Relaxed crystal structures

AlPSe2S2 (P222), relaxed in r2SCAN+rVV10:
{"group": "P222", "cell": {"a": 5.672, "b": 5.939, "c": 9.637}, "sites": [["Al", "1a", 0, 0, 0], ["Al", "1f", 0.5, 0, 0.5], ["P", "1b", 0.5, 0, 0], ["P", "1h", 0.5, 0.5, 0.5], ["Se", "4u", 0.275, 0.2716, 0.3749], ["S", "4u", 0.2748, 0.1989, 0.8847]]}

AlPO2S2 (P42/m), relaxed in r2SCAN+rVV10:
{"group": "P4_2/m", "cell": {"a": 8.349, "c": 6.641}, "sites": [["Al", "4j", 0.2367, 0.125, 0], ["P", "4j", 0.247, 0.1325, 0.5], ["S", "8k", 0.3846, 0.2036, 0.2639], ["O", "4j", 0.0486, 0.2153, 0], ["O", "4j", 0.215, 0.9172, 0]]}

Zr(HPO4)F2 (Pma2), relaxed in r2SCAN+rVV10:
{"group": "Pma2", "cell": {"a": 5.726, "b": 7.264, "c": 5.099}, "sites": [["Zr", "2c", 0.25, 0.1835, 0], ["P", "2c", 0.25, 0.7746, 0.3115], ["F", "2a", 0, 0, 0.8399], ["F", "2c", 0.25, 0.3544, 0.701], ["O", "2c", 0.25, 0.9835, 0.3046], ["O", "2c", 0.25, 0.7109, 0.6026], ["O", "4d", 0.5306, 0.3017, 0.175], ["H", "2c", 0.25, 0.5766, 0.6305]]}

Zr(HPO4)F2 (P2), relaxed in r2SCAN+rVV10:
{"group": "P2", "cell": {"a": 5.783, "b": 5.092, "c": 7.067, "beta": 99.63}, "sites": [["Zr", "2e", 0.2895, 0, 0.1886], ["P", "2e", 0.2024, 0.3015, 0.7595], ["F", "1a", 0, 0.8378, 0], ["F", "1c", 0.5, 0.8365, 0], ["F", "2e", 0.3114, 0.6806, 0.3457], ["O", "2e", 0.2489, 0.2981, 0.9778], ["O", "2e", 0.1962, 0.5903, 0.6876], ["O", "2e", 0.6019, 0.1552, 0.321], ["O", "2e", 0.038, 0.1748, 0.3116], ["H", "2e", 0.2412, 0.6147, 0.5602]]}

Zr(HPO4)F2 (P2), relaxed in r2SCAN:
{"group": "P2", "cell": {"a": 5.782, "b": 5.261, "c": 7.115, "beta": 99.07}, "sites": [["Zr", "2e", 0.2873, 0, 0.1881], ["P", "2e", 0.2054, 0.2951, 0.7625], ["F", "1a", 0, 0.8438, 0], ["F", "1c", 0.5, 0.8421, 0], ["F", "2e", 0.3064, 0.6946, 0.3473], ["O", "2e", 0.249, 0.2902, 0.9788], ["O", "2e", 0.2018, 0.5754, 0.6927], ["O", "2e", 0.5982, 0.153, 0.3176], ["O", "2e", 0.0346, 0.1737, 0.309], ["H", "2e", 0.2442, 0.6029, 0.5658]]}

Zr(HPO4)F2 (P-1), relaxed in r2SCAN+rVV10:
{"group": "P-1", "cell": {"a": 5.122, "b": 7.844, "c": 5.707, "alpha": 65.76, "beta": 91.86, "gamma": 90.23}, "sites": [["Zr", "2i", 0.1107, 0.1901, 0.047], ["F", "2i", 0.7877, 1.0008, 0.1106], ["O", "2i", 0.252, 0.9683, 0.3703], ["O", "2i", 0.0857, 0.6869, 0.3051], ["P", "2i", 0.2222, 0.7565, 0.4917], ["O", "2i", 0.0712, 0.6929, 0.7422], ["O", "2i", 0.5045, 0.672, 0.561], ["F", "2i", 0.4231, 0.3408, -0.0612], ["H", "2i", 0.5077, 0.5443, 0.6968]]}

AlPO4 (P42/m), relaxed in r2SCAN+rVV10:
{"group": "P4_2/m", "cell": {"a": 7.087, "c": 5.682}, "sites": [["Al", "4j", 0.2806, 0.159, 0], ["P", "4j", 0.2642, 0.1714, 0.5], ["O", "8k", 0.3767, 0.2195, 0.2768], ["O", "4j", 0.0389, 0.2138, 0], ["O", "4j", 0.2921, 0.9139, 0]]}

BPO4 (P42/m), relaxed in r2SCAN+rVV10:
{"group": "P4_2/m", "cell": {"a": 7.005, "c": 5.052}, "sites": [["B", "4j", 0.2606, 0.1432, 0], ["P", "4j", 0.2392, 0.1616, 0.5], ["O", "8k", 0.3494, 0.2151, 0.2457], ["O", "4j", 0.0508, 0.1906, 0], ["O", "4j", 0.2847, 0.9397, 0]]}

Zr(HPO4)F2 (C2/m), relaxed in r2SCAN+rVV10:
{"group": "C2/m", "cell": {"a": 12.404, "b": 6.562, "c": 6.658, "beta": 116.97}, "sites": [["Zr", "4i", 0.0579, 0, 0.7963], ["F", "4i", 0.0984, 0, 0.1484], ["F", "4i", 0.1002, 0, 0.5231], ["O", "4i", 0.2453, 0, 0.9615], ["P", "4i", 0.3639, 0, 0.1783], ["O", "8j", 0.4387, 0.1894, 0.1945], ["O", "4i", 0.3384, 0, 0.3888], ["H", "4i", 0.2528, 0, 0.3502]]}

Zr(HPO4)F2 (P-1), relaxed in r2SCAN+rVV10:
{"group": "P-1", "cell": {"a": 6.616, "b": 5.745, "c": 6.603, "alpha": 87.69, "beta": 71.59, "gamma": 78.56}, "sites": [["Zr", "2i", 0.2465, 0.0897, 0.9408], ["F", "2i", 0.047, 0.8577, 0.1315], ["F", "2i", 0.404, 0.932, 0.1658], ["O", "2i", 0.0493, 0.3121, 0.1911], ["O", "2i", 0.6844, 0.1912, 0.2703], ["O", "2i", 0.7108, 0.623, 0.2467], ["P", "2i", 0.8059, 0.3777, 0.3112], ["O", "2i", 0.7713, 0.397, 0.5544], ["H", "2i", 0.7178, 0.2681, 0.6419]]}
